Relaxed surfaces of Ta4GeB (P4/nbm)

Miller indices refer to the conventional cell with roughly a = 6.0 Å, c = 5.1 Å. A slab's termination, or an adsorbate's site, needn't be the most stable one. Unless it was free, the lattice is the bulk crystal's, which may come from another functional.

A (001) slab (6 B, 6 Ge and 24 Ta atoms), relaxed in r2SCAN:
36
Lattice="6.03 0 0 0 6.03 0 0 0 29.9113" pbc="T T F"
Ge 3.015 3.015 7.589
Ta 1.987 0.946 8.851
Ta 5.084 1.987 8.851
Ta 0.946 4.043 8.851
Ta 4.043 5.084 8.851
B 0 0 9.949
B 3.015 3.015 9.889
Ta 4.003 1.011 11.12
Ta 1.011 2.027 11.12
Ta 5.019 4.003 11.12
Ta 2.027 5.019 11.12
Ge 0 0 12.428
Ge 3.015 3.015 12.486
Ta 2.024 0.978 13.785
Ta 5.052 2.024 13.785
Ta 0.978 4.006 13.785
Ta 4.006 5.052 13.785
B 3.015 3.015 14.939
B 0 0 14.972
Ta 3.993 0.991 16.127
Ta 0.991 2.037 16.127
Ta 5.039 3.993 16.127
Ta 2.037 5.039 16.127
Ge 0 0 17.426
Ge 3.015 3.015 17.483
Ta 2.004 0.988 18.791
Ta 5.042 2.004 18.791
Ta 0.988 4.026 18.791
Ta 4.026 5.042 18.791
B 0 0 20.022
B 3.015 3.015 19.962
Ta 3.961 1.028 21.06
Ta 1.028 2.069 21.06
Ta 5.002 3.961 21.06
Ta 2.069 5.002 21.06
Ge 0 0 22.322

A (001) slab (6 B, 6 Ge and 24 Ta atoms), relaxed in r2SCAN with the first 12 atoms held:
36
Lattice="6.03 0 0 0 6.03 0 0 0 28.5839" pbc="T T F"
Ge 0 0 12.454
Ge 3.015 3.015 12.454
Ta 2.028 0.987 13.781
Ta 5.043 2.028 13.781
Ta 0.987 4.002 13.781
Ta 4.002 5.043 13.781
B 0 0 14.956
B 3.015 3.015 14.956
Ta 4.002 0.987 16.13
Ta 0.987 2.028 16.13
Ta 5.043 4.002 16.13
Ta 2.028 5.043 16.13
Ge 0 0 7.549
Ge 3.015 3.015 7.549
Ta 2.035 0.98 8.83
Ta 5.05 2.035 8.83
Ta 0.98 3.995 8.83
Ta 3.995 5.05 8.83
B 0 0 9.943
B 3.015 3.015 9.943
Ta 4.009 0.994 11.113
Ta 0.994 2.021 11.113
Ta 5.036 4.009 11.113
Ta 2.021 5.036 11.113
Ge 0 0 17.465
Ge 3.015 3.015 17.465
Ta 2.016 0.999 18.785
Ta 5.031 2.016 18.785
Ta 0.999 4.014 18.785
Ta 4.014 5.031 18.785
B 0 0 20.059
B 3.015 3.015 20.059
Ta 4.007 0.992 21.064
Ta 0.992 2.023 21.064
Ta 5.038 4.007 21.064
Ta 2.023 5.038 21.064

A (101) slab (6 B, 6 Ge and 24 Ta atoms), relaxed in r2SCAN:
36
Lattice="6.03 0 0 0 7.8357 0 0 0 25.3088" pbc="T T F"
Ge 3.042 0.815 7.325
Ta 1.089 6.909 7.621
Ta 4.101 3.3 7.789
B 5.994 4.786 8.049
Ta 4.064 6.255 8.19
Ta 1.036 2.486 8.316
Ta 2.049 4.818 9.343
Ta 4.98 1.009 9.354
B 3.03 2.52 9.83
Ge 6.026 6.435 9.87
Ta 2.069 0.234 9.983
Ta 5.067 3.99 10.138
Ta 0.982 2.434 11.299
Ta 3.944 6.501 11.427
B 6.029 0.149 11.621
Ge 2.992 4.061 11.684
Ta 4.018 1.664 11.944
Ta 0.986 5.672 12.134
Ta 2.029 0.148 13.175
Ta 5.027 4.157 13.364
Ge 0.023 1.759 13.625
B 3.016 5.671 13.688
Ta 5.101 7.155 13.882
Ta 2.033 3.387 14.01
Ta 3.978 1.831 15.171
Ta 0.946 5.587 15.326
Ge 3.019 7.221 15.438
B 6.015 3.301 15.479
Ta 0.966 1.003 15.966
Ta 4.065 4.812 15.954
Ta 1.979 3.335 16.993
Ta 4.981 7.401 17.119
B 3.051 1.035 17.259
Ta 4.944 2.521 17.52
Ta 1.926 6.748 17.687
Ge 6.003 5.005 17.983

A (111) slab (8 B, 8 Ge and 32 Ta atoms), relaxed in r2SCAN with the first 18 atoms held:
48
Lattice="7.8357 0 0 3.1953 7.1546 0 0 0 27.2223" pbc="T T F"
Ta 6.873 0.252 11.758
Ta 5.353 2.595 11.758
Ta 7.048 7.113 12.219
Ge 1.445 0.937 12.52
Ge 6.961 4.515 12.52
Ta 4.552 5.494 12.821
Ta 3.052 2.857 13.282
Ta 9.369 5.199 13.282
Ta 7.673 2.436 13.941
B 5.363 3.478 14.143
B 10.878 7.056 14.143
Ta 5.373 0.944 14.344
Ta 2.158 0.523 15.003
Ta 6.873 5.334 15.003
Ta 3.853 5.04 15.464
Ge 3.765 2.442 15.765
Ge 9.281 6.019 15.765
Ta 9.193 3.421 16.066
Ta 6.136 6.521 7.687
B 0.931 0.488 7.892
B 6.341 4.228 7.892
Ta 3.96 5.11 7.948
Ta 2.251 2.249 8.579
Ta 8.487 4.716 8.579
Ta 7.242 2.156 8.858
Ge 4.769 2.932 8.965
Ge 10.137 6.736 8.965
Ta 4.511 0.385 9.613
Ta 1.513 0.096 10.124
Ta 6.22 4.919 10.124
Ta 3.1 4.551 10.606
B 3.037 1.986 10.931
B 8.567 5.541 10.931
Ta 8.568 3.016 11.088
Ta 7.711 0.788 16.617
Ta 6.184 3.143 16.617
Ta 4.464 0.354 17.105
B 2.157 1.377 17.349
B 7.653 4.985 17.349
Ta 5.296 5.976 17.695
Ta 3.693 3.217 18.205
Ta 9.958 5.637 18.205
Ta 8.49 2.965 18.662
Ta 5.967 1.329 19.162
Ge 0.508 0.278 19.334
Ge 5.977 3.928 19.334
Ta 3.058 0.97 19.546
Ta 7.648 5.974 19.546

A (112) slab (10 B, 10 Ge and 40 Ta atoms), relaxed in r2SCAN:
60
Lattice="8.5277 0 0 0 9.8873 0 0 0 25.0764" pbc="T T F"
Ta 2.132 7.478 7.827
Ge 4.37 8.774 7.824
Ge 8.422 8.774 7.824
Ta 2.132 2.658 7.885
Ta 5.007 6.214 8.272
Ta 7.784 6.214 8.272
Ta 4.932 1.47 8.417
Ta 7.859 1.47 8.417
B 0.037 3.807 8.379
B 4.227 3.807 8.379
Ta 2.132 5.053 8.874
Ta 2.132 0.116 8.983
Ta 6.396 3.794 9.42
Ta 6.396 8.787 9.58
B 4.27 0.113 10.374
B 8.522 0.113 10.374
Ta 0.738 2.528 10.378
Ta 3.526 2.528 10.378
Ge 0.007 5.047 10.439
Ge 4.257 5.047 10.439
Ta 0.693 7.635 10.354
Ta 3.571 7.635 10.354
Ta 6.396 1.371 10.969
Ta 6.396 6.391 11.122
Ta 2.132 0.088 11.757
Ta 2.132 5.11 11.94
Ta 5.018 8.758 12.418
Ta 7.773 8.758 12.418
Ge 4.305 1.387 12.538
Ge 8.486 1.387 12.538
B 4.276 6.331 12.538
B 8.516 6.331 12.538
Ta 5.018 3.903 12.658
Ta 7.773 3.903 12.658
Ta 2.132 7.551 13.136
Ta 2.132 2.686 13.319
Ta 6.396 6.271 13.955
Ta 6.396 1.403 14.107
Ge 0.007 7.614 14.637
Ge 4.257 7.614 14.637
Ta 0.738 0.246 14.698
Ta 3.526 0.246 14.698
B 4.27 2.661 14.702
B 8.522 2.661 14.702
Ta 0.693 5.027 14.722
Ta 3.571 5.027 14.722
Ta 6.396 3.875 15.497
Ta 6.396 8.868 15.657
Ta 2.132 2.659 16.093
Ta 2.132 7.609 16.203
Ta 4.932 1.304 16.66
Ta 7.859 1.304 16.66
B 0.037 8.854 16.697
B 4.227 8.854 16.697
Ta 5.007 6.448 16.805
Ta 7.784 6.448 16.805
Ta 2.132 0.117 17.191
Ta 2.132 5.183 17.249
Ge 4.37 3.888 17.252
Ge 8.422 3.888 17.252

A (211) slab (10 B, 10 Ge and 40 Ta atoms), relaxed in r2SCAN:
60
Lattice="7.8357 0 0 1.445 9.7812 0 0 0 25.5825" pbc="T T F"
Ge 1.436 6.062 7.29
B 0.775 1.011 7.675
Ge 7.123 2.54 7.732
Ta 5.531 7.84 7.825
Ta 4.586 3.051 7.981
Ta 6.231 0.157 8.093
Ta 1.642 3.518 8.126
Ta 6.859 5.195 8.172
Ta 2.213 8.521 8.152
Ta 2.966 0.813 8.44
Ta 3.822 5.711 8.428
B 7.793 7.484 8.651
B 5.336 4.272 9.883
Ge 6.034 9.196 9.94
Ta 0.683 1.148 10.026
Ta 1.372 6.082 10.051
Ta 5.528 1.845 10.337
Ta 3.057 3.284 10.391
Ta 6.215 6.611 10.398
Ta 3.633 8.273 10.443
Ta 7.627 3.855 10.618
Ta 8.489 8.683 10.758
B 3.073 0.824 10.996
Ge 3.811 5.707 11.018
Ge 1.387 2.418 12.21
B 2.137 7.27 12.24
Ta 5.413 4.139 12.372
Ta 6.007 9.132 12.51
Ta 7.683 6.27 12.711
Ta 6.85 1.479 12.78
Ta 3.001 9.62 12.802
Ta 2.168 4.829 12.871
Ta 3.843 1.967 13.073
Ta 4.438 6.961 13.21
B 7.714 3.829 13.342
Ge 8.463 8.682 13.373
B 5.333 0.494 14.586
Ge 6.039 5.393 14.565
Ta 1.362 2.416 14.824
Ta 2.224 7.244 14.965
Ta 6.217 2.826 15.14
Ta 3.635 4.488 15.185
Ta 6.794 7.815 15.191
Ta 4.323 9.254 15.246
Ta 8.479 5.018 15.531
Ta 7.722 0.17 15.557
Ge 3.817 1.903 15.643
B 4.515 6.827 15.7
B 2.057 3.615 16.932
Ta 5.44 0.505 17.142
Ta 6.029 5.388 17.154
Ta 7.638 2.578 17.43
Ta 2.991 5.905 17.41
Ta 2.174 1.161 17.49
Ta 8.208 7.581 17.456
Ta 5.265 8.048 17.602
Ta 4.319 3.259 17.757
B 7.63 0.307 17.907
Ge 2.728 8.559 17.851
Ge 8.415 5.037 18.293

A (102) slab (10 B, 10 Ge and 40 Ta atoms), relaxed in r2SCAN:
60
Lattice="6.03 0 0 0 13.0568 0 0 0 27.6098" pbc="T T F"
Ge 2.955 10.417 7.565
Ta 4.055 12.718 8.165
Ta 0.865 11.715 8.532
B 5.977 0.945 8.889
Ta 1.019 3.153 9.074
Ta 5.023 9.84 9.116
Ge 3.075 4.77 9.31
Ta 4.054 2.276 9.427
Ta 2.004 8.916 9.547
B 3.024 11.181 9.788
Ta 2.067 0.509 10.056
Ta 4.04 7.14 10.237
Ta 1.061 6.176 10.551
Ta 5.018 12.545 10.588
B 0.004 8.416 10.856
Ge 0.011 1.886 11.025
Ta 5.043 4.347 11.241
Ta 1.008 10.746 11.269
Ta 2.061 3.435 11.642
Ta 4.006 9.821 11.666
B 3.01 5.701 12.029
Ge 2.995 12.187 12.151
Ta 2.008 7.99 12.371
Ta 3.97 1.537 12.537
Ta 5.047 7.041 12.745
Ta 0.986 0.536 12.981
B 0.009 2.897 13.162
Ge 6.027 9.404 13.269
Ta 0.974 5.218 13.472
Ta 5.042 11.778 13.758
Ta 4.003 4.247 13.852
Ta 2.041 10.807 14.138
Ge 3.018 6.621 14.34
B 3.006 0.071 14.448
Ta 2.029 2.432 14.629
Ta 3.998 8.984 14.864
Ta 5.074 1.431 15.073
Ta 1.007 8.035 15.239
Ge 0.02 3.838 15.459
B 0.005 10.324 15.581
Ta 5.039 6.204 15.944
Ta 0.954 12.59 15.968
Ta 2.007 5.278 16.341
Ta 4.002 11.678 16.369
Ge 3.004 1.082 16.585
B 3.011 7.609 16.754
Ta 4.027 3.48 17.022
Ta 1.954 9.849 17.059
Ta 5.005 8.885 17.373
Ta 0.948 2.459 17.554
B 6.021 4.844 17.822
Ta 1.011 7.109 18.062
Ta 4.991 0.692 18.182
Ge 5.97 11.254 18.3
Ta 4.022 6.185 18.494
Ta 1.996 12.872 18.535
B 3.068 2.023 18.721
Ta 2.15 4.31 19.078
Ta 4.99 3.307 19.445
Ge 0.06 5.608 20.045
